Relaxed structures: Fm-3m LaBi(100) on Fm-3m NdSb(100)

1 cell of LaBi(100) on 1 of NdSb(100), with [01-1] along [011]; the film is strained by −3.7% and −3.7% in the plane and +0.3% along its normal. The learned potential PET-MAD placed the film on the substrate, for up to three pairs of terminations. DFT then relaxed up to 6 Å on each side of the interface, with the rest of the substrate held and the rest of the film rigid, and the same atoms of each slab alone.

The interface (4 Bi, 4 La, 4 Nd and 4 Sb atoms), relaxed in r2SCAN+rVV10:
16
Lattice="4.5158 0 0 0 4.5158 0 0 0 38.4" pbc="T T F"
Sb 4.513 0.017 7.635
Nd 2.258 2.276 7.79
Nd 0 0.011 10.949
Sb 2.254 2.27 10.966
Sb 0.002 0.007 14.157
Nd 2.26 2.265 14.166
Nd 0.005 0.003 17.353
Sb 2.263 2.261 17.376
La 2.267 2.256 20.633
Bi 0.009 4.514 20.65
Bi 2.271 2.252 24.006
La 0.013 4.51 23.99
Bi 0.014 4.508 27.326
La 2.273 2.252 27.36
La 0.016 4.515 30.552
Bi 2.273 2.254 30.686

The strained slab of Fm-3m LaBi(100) alone (4 Bi and 4 La atoms), relaxed in r2SCAN+rVV10:
8
Lattice="4.5158 0 0 0 4.5158 0 0 0 23.04" pbc="T T F"
Bi 0.03 4.494 6.44
La 2.288 2.236 6.612
La 0.029 4.491 9.839
Bi 2.288 2.233 9.881
La 2.291 2.23 13.21
Bi 0.032 4.487 13.176
La 0.034 4.493 16.402
Bi 2.291 2.232 16.536
